Relaxed structures: Fm-3m ZrB12(100) on Fm-3m ZrN(100)

2 cells of ZrB12(100) on 5 of ZrN(100), with [010] along [01-3]; the film is strained by −2.0% and −2.0% in the plane and +1.1% along its normal. The learned potential PET-MAD placed the film on the substrate, for up to three pairs of terminations. DFT then relaxed up to 6 Å on each side of the interface, with the rest of the substrate held and the rest of the film rigid, and the same atoms of each slab alone.

The interface (72 B, 30 N and 36 Zr atoms), relaxed in r2SCAN+rVV10:
138
Lattice="3.2387 6.4773 0 -6.4773 3.2387 0 0 0 38.4" pbc="T T F"
N -6.473 3.24 7.396
N -3.234 3.24 7.396
N 0.004 3.24 7.396
N -3.234 6.478 7.396
N 0.004 6.478 7.396
Zr -1.618 1.62 7.599
Zr -4.856 4.858 7.599
Zr -1.618 4.858 7.599
Zr 1.621 4.858 7.599
Zr -1.618 8.097 7.599
N -1.617 1.619 9.751
Zr -3.239 3.237 9.784
Zr -0.001 3.237 9.784
N -4.856 4.857 9.751
N -1.617 4.857 9.751
N 1.621 4.857 9.751
Zr -3.239 6.476 9.784
Zr 0 6.476 9.784
Zr 3.238 6.476 9.784
N -1.617 8.096 9.751
N 0 0 12.06
Zr -1.619 1.619 12.06
N -3.239 3.239 12.06
N 0 3.239 12.06
Zr -4.858 4.858 12.06
Zr -1.619 4.858 12.06
Zr 1.619 4.858 12.06
N -3.239 6.477 12.06
N 0 6.477 12.06
Zr -1.619 8.097 12.06
Zr 0 0 14.35
N -1.619 1.619 14.35
Zr -3.239 3.239 14.35
Zr 0 3.239 14.35
N -4.858 4.858 14.35
N -1.619 4.858 14.35
N 1.619 4.858 14.35
Zr -3.239 6.477 14.35
Zr 0 6.477 14.35
N -1.619 8.097 14.35
Zr -1.674 1.646 16.635
Zr -4.838 4.842 16.606
Zr -1.61 4.861 16.649
N 0.009 6.474 16.639
Zr -1.578 8.073 16.646
N -0.01 0.005 16.664
N -3.243 3.239 16.672
N 0.008 3.253 16.676
Zr 1.598 4.893 16.684
N -3.248 6.485 16.689
N -4.797 4.829 18.824
N -1.583 8.01 18.812
Zr 0.058 0.202 18.876
N -1.676 4.917 18.857
Zr -3.263 6.287 18.922
N -1.747 1.526 18.953
Zr -0.141 3.3 19.015
N 1.673 4.904 19.104
Zr -3.258 3.166 19.528
Zr -0.047 6.468 19.737
B -2.152 8.207 20.161
B -3.908 8.231 20.338
B -1.384 1.598 20.499
B 0.203 2.293 21.158
B -1.512 3.19 21.164
B -0.082 3.959 21.233
B -3.007 7.244 21.381
B -1.301 7.974 21.576
B 1.464 6.85 21.81
B -2.882 3.993 21.939
B -4.945 4.889 22.079
B 0.501 5.224 22.079
B 2.246 5.313 22.093
B -3.338 5.673 22.065
B -0.219 6.82 22.32
B -4.373 3.083 22.386
B -2.378 1.273 23.348
B 2.574 6.694 23.332
B -2.948 2.949 23.389
B -5.53 3.913 23.415
B 1.571 4.419 23.449
B -2.224 4.887 23.373
B -0.654 5.499 23.426
B -4.408 6.048 23.438
Zr -0.465 2.882 23.736
Zr -2.352 7.647 23.706
B -4.358 3.26 24.556
B -0.088 6.688 24.597
B -4.901 4.948 24.71
B 0.477 5.011 24.694
B -3.272 5.543 24.699
B 2.137 5.52 24.722
B 1.609 7.144 24.739
B -2.731 3.926 24.762
B -1.1 1.734 25.897
B 0.553 2.29 25.897
B -1.655 3.388 25.901
B 0 3.946 25.901
B -2.72 6.592 25.897
B -1.067 7.148 25.897
B -3.274 8.246 25.901
B -1.619 8.804 25.901
B 0.003 1.219 27.174
B -2.192 2.258 27.157
B 1.081 3.368 27.173
Zr -3.784 4.46 27.152
B -1.076 4.503 27.155
B -1.617 6.077 27.174
Zr 1.074 6.079 27.152
B -3.811 7.116 27.157
B -0.539 8.226 27.173
B -2.696 9.361 27.155
B -1.119 1.738 28.445
B -1.677 3.405 28.371
B -0.009 3.96 28.439
B -2.738 6.596 28.445
B -3.296 8.263 28.371
B -1.629 8.818 28.439
B 0.54 2.296 28.466
B -1.079 7.154 28.466
B -2.741 3.937 29.542
B 2.117 5.557 29.542
B -4.38 3.344 29.731
B 0.478 4.963 29.731
B -3.247 5.605 29.738
B 1.611 7.225 29.738
B -4.996 5.065 29.807
B -0.138 6.684 29.807
Zr -0.587 2.864 30.583
Zr -2.206 7.721 30.583
B -2.723 1.454 30.824
B -5.595 3.796 30.829
B -0.737 5.415 30.829
B -4.342 6.312 30.824
B -3.117 3.092 31.009
B -2.283 4.74 31.009
B 1.741 4.711 31.009
B 2.575 6.359 31.009

The strained slab of Fm-3m ZrB12(100) alone (72 B and 6 Zr atoms), relaxed in r2SCAN+rVV10:
78
Lattice="3.2387 6.4773 0 -6.4773 3.2387 0 0 0 24" pbc="T T F"
B -0.35 0.435 6.706
B -1.453 1.49 6.755
B -1.497 3.079 7.104
B -2.891 8.714 7.1
B 0 2.214 7.28
B -0.179 3.962 7.37
B -3.003 7.212 7.611
B -1.458 7.976 7.738
B -2.806 3.982 8.046
B 1.384 6.837 8.035
B -4.957 4.955 8.123
B 0.483 5.225 8.16
B -3.358 5.671 8.19
B 2.208 5.335 8.312
B -4.401 3.129 8.382
B -0.312 6.85 8.442
B -2.426 1.276 9.522
B -3.01 2.949 9.516
B -5.547 4.006 9.526
B -2.251 4.863 9.525
B 1.5 4.408 9.6
B -0.659 5.487 9.566
B -4.492 6.005 9.569
B 2.506 6.75 9.554
Zr -0.548 2.889 9.937
Zr -2.317 7.654 9.939
B -4.401 3.27 10.708
B -3.301 5.563 10.829
B -0.124 6.696 10.752
B -2.786 3.927 10.918
B -4.913 4.949 10.895
B 0.446 5.024 10.872
B 2.106 5.521 10.868
B 1.552 7.144 10.933
B -1.146 1.742 12.066
B 0.507 2.298 12.066
B -1.701 3.396 12.07
B -0.046 3.954 12.07
B -2.766 6.6 12.066
B -1.113 7.156 12.066
B -3.32 8.254 12.07
B -1.666 8.812 12.07
B -0.043 1.227 13.343
B -2.238 2.266 13.326
B 1.035 3.376 13.342
Zr -3.83 4.468 13.321
B -1.122 4.511 13.324
B -1.663 6.085 13.343
Zr 1.028 6.087 13.321
B -3.857 7.124 13.326
B -0.585 8.234 13.342
B -2.742 9.369 13.324
B -1.723 3.413 14.54
B -3.342 8.271 14.54
B -1.165 1.746 14.614
B 0.494 2.304 14.636
B -0.055 3.968 14.608
B -2.784 6.604 14.614
B -1.125 7.162 14.636
B -1.675 8.826 14.608
B -2.787 3.945 15.711
B 2.071 5.565 15.711
B -4.426 3.352 15.9
B 0.432 4.971 15.9
B -3.293 5.613 15.907
B 1.565 7.232 15.907
B -5.042 5.073 15.977
B -0.184 6.692 15.977
Zr -0.633 2.871 16.752
Zr -2.252 7.729 16.752
B -2.769 1.462 16.993
B -5.641 3.804 16.998
B -0.783 5.423 16.998
B -4.388 6.32 16.993
B -3.163 3.1 17.178
B -2.329 4.748 17.178
B 1.695 4.719 17.178
B 2.529 6.367 17.178

The interface (72 B, 30 N and 36 Zr atoms), relaxed in r2SCAN+rVV10:
138
Lattice="3.2387 6.4773 0 -6.4773 3.2387 0 0 0 38.4" pbc="T T F"
N -6.473 3.24 7.178
N -3.234 3.24 7.178
N 0.004 3.24 7.178
N -3.234 6.478 7.178
N 0.004 6.478 7.178
Zr -1.618 1.62 7.381
Zr -4.856 4.858 7.381
Zr -1.618 4.858 7.381
Zr 1.621 4.858 7.381
Zr -1.618 8.097 7.381
N -1.617 1.619 9.533
N -4.856 4.857 9.533
N -1.617 4.857 9.533
N 1.621 4.857 9.533
N -1.617 8.096 9.533
Zr -3.239 3.237 9.565
Zr -0.001 3.237 9.565
Zr -3.239 6.476 9.565
Zr 0 6.476 9.565
Zr 3.238 6.476 9.565
N 0 0 11.842
Zr -1.619 1.619 11.842
N -3.239 3.239 11.842
N 0 3.239 11.842
Zr -4.858 4.858 11.842
Zr -1.619 4.858 11.842
Zr 1.619 4.858 11.842
N -3.239 6.477 11.842
N 0 6.477 11.842
Zr -1.619 8.097 11.842
Zr 0 0 14.132
N -1.619 1.619 14.132
Zr -3.239 3.239 14.132
Zr 0 3.239 14.132
N -4.858 4.858 14.132
N -1.619 4.858 14.132
N 1.619 4.858 14.132
Zr -3.239 6.477 14.132
Zr 0 6.477 14.132
N -1.619 8.097 14.132
Zr -1.635 1.597 16.442
Zr -1.62 4.857 16.425
Zr -1.603 8.119 16.441
N 0.001 0.001 16.494
N -3.242 3.25 16.481
N -0.002 3.239 16.485
Zr -4.881 4.847 16.463
Zr 1.642 4.87 16.462
N -3.237 6.477 16.483
N 0.003 6.466 16.48
N -1.621 4.856 18.546
N -1.671 1.63 18.59
N -1.567 8.084 18.59
Zr -0.101 3.205 18.733
N 1.635 4.789 18.682
N -4.873 4.931 18.692
Zr -3.14 6.514 18.731
Zr -3.277 3.278 18.891
Zr 0.038 6.433 18.887
Zr -3.237 9.714 19.142
B -1.421 3.153 21.247
B -4.821 3.382 21.233
B 1.577 6.303 21.231
B -1.823 6.529 21.245
B -0.797 1.48 21.276
B -3.096 3.975 21.293
B -0.148 5.706 21.285
B -2.45 8.202 21.27
Zr -4.861 6.445 21.589
Zr -0.003 8.08 21.885
B -0.482 4.28 22.402
B -5.894 4.356 22.385
B 2.645 5.319 22.378
B -2.758 5.399 22.406
B -2.148 3.756 22.684
B -1.093 5.924 22.68
B 2.175 6.995 22.695
B -2.183 9.158 22.694
B 0.504 3.773 23.704
B 2.16 4.338 23.709
B -5.405 5.341 23.712
B -3.748 5.905 23.705
B -2.671 2.736 23.931
B -0.573 6.943 23.929
B 1.135 7.511 23.918
B -1.142 8.644 23.918
B 0.009 2.678 25.033
B -4.321 4.85 25.043
B 1.077 4.832 25.041
B -3.254 7 25.032
B -1.556 2.156 25.129
B -3.804 3.286 25.127
B 0.558 6.395 25.128
B -1.688 7.519 25.129
Zr -1.622 4.84 25.158
Zr -3.242 9.698 25.186
B -2.691 2.705 26.347
B 0.509 3.773 26.346
B -4.31 7.563 26.347
B -1.11 8.631 26.346
B -5.411 5.356 26.352
B -3.757 5.908 26.351
B -0.553 6.976 26.352
B 1.101 7.527 26.351
B -2.164 3.755 27.554
B -5.937 4.305 27.556
B -0.502 4.279 27.575
B -2.742 5.4 27.576
B -1.079 5.924 27.556
B 2.116 7.019 27.576
B -3.783 8.613 27.554
B -2.121 9.136 27.575
Zr -4.86 6.46 28.613
Zr -0.002 8.08 28.613
B -0.57 1.607 28.846
B -1.054 3.216 28.845
B -4.839 3.74 28.845
B -3.261 4.316 28.845
B 0.019 5.359 28.845
B 1.597 5.935 28.845
B -2.19 6.465 28.846
B -2.673 8.074 28.845
B -2.266 3.55 30.077
B -5.835 4.51 30.073
B -0.977 6.129 30.073
B -3.886 8.408 30.077
B -0.811 4.436 30.255
B -2.435 5.247 30.256
B 2.423 6.866 30.256
B -2.43 9.294 30.255
B -2.872 2.34 31.084
B -5.234 5.723 31.084
B -3.618 5.832 31.147
B -4.492 7.198 31.084
B -0.376 7.342 31.084
B 1.24 7.452 31.147
B 0.368 3.845 31.151
B -1.251 8.704 31.151

The strained slab of Fm-3m ZrB12(100) alone (72 B and 6 Zr atoms), relaxed in r2SCAN+rVV10:
78
Lattice="3.2387 6.4773 0 -6.4773 3.2387 0 0 0 23.04" pbc="T T F"
B -0.443 1.283 6.644
B -5.169 3.646 6.644
B 1.927 6.023 6.644
B -2.798 8.385 6.645
B -0.959 2.845 6.887
B -3.61 4.171 6.887
B 0.368 5.498 6.887
B -2.283 6.823 6.886
Zr -4.859 6.454 7.008
Zr -0.001 8.072 7.006
B -2.206 3.665 7.71
B -0.458 4.253 7.723
B -2.784 5.416 7.721
B -1.036 6.004 7.71
B -5.923 4.327 8.047
B 2.113 7.016 8.047
B -3.797 8.58 8.047
B -2.115 9.13 8.047
B -2.659 2.759 9.139
B 0.454 3.797 9.128
B -3.697 5.872 9.127
B -0.583 6.91 9.139
B -5.388 5.396 9.173
B -4.33 7.512 9.174
B 1.054 7.545 9.178
B -1.058 8.601 9.179
B -1.601 2.172 10.409
B -0.038 2.698 10.409
B -3.763 3.255 10.409
B -4.277 4.821 10.41
B 1.035 4.851 10.408
B 0.52 6.417 10.41
B -3.203 6.967 10.409
B -1.64 7.494 10.41
Zr -3.241 9.693 10.392
Zr -1.62 4.835 10.579
B -2.69 2.7 11.673
B 0.511 3.768 11.672
B -5.41 5.352 11.678
B -3.755 5.903 11.678
B -0.551 6.971 11.678
B 1.103 7.522 11.678
B -4.309 7.558 11.673
B -1.109 8.626 11.672
B -2.162 3.75 12.88
B -5.936 4.3 12.883
B -0.5 4.274 12.902
B -2.74 5.395 12.902
B -1.077 5.919 12.883
B 2.118 7.014 12.902
B -3.782 8.608 12.88
B -2.119 9.132 12.902
Zr -4.858 6.455 13.939
Zr 0 8.075 13.939
B -0.569 1.602 14.172
B -1.052 3.211 14.172
B -4.838 3.735 14.172
B -3.259 4.311 14.172
B 0.02 5.354 14.172
B 1.599 5.93 14.172
B -2.188 6.46 14.172
B -2.672 8.069 14.172
B -2.265 3.545 15.404
B -5.834 4.505 15.399
B -0.976 6.124 15.399
B -3.884 8.403 15.404
B -0.809 4.431 15.582
B -2.433 5.242 15.582
B 2.425 6.861 15.582
B -2.428 9.289 15.582
B -2.871 2.335 16.41
B -5.232 5.718 16.411
B -4.49 7.193 16.41
B -0.374 7.337 16.411
B 0.37 3.841 16.478
B -3.616 5.827 16.473
B 1.242 7.447 16.473
B -1.25 8.699 16.478
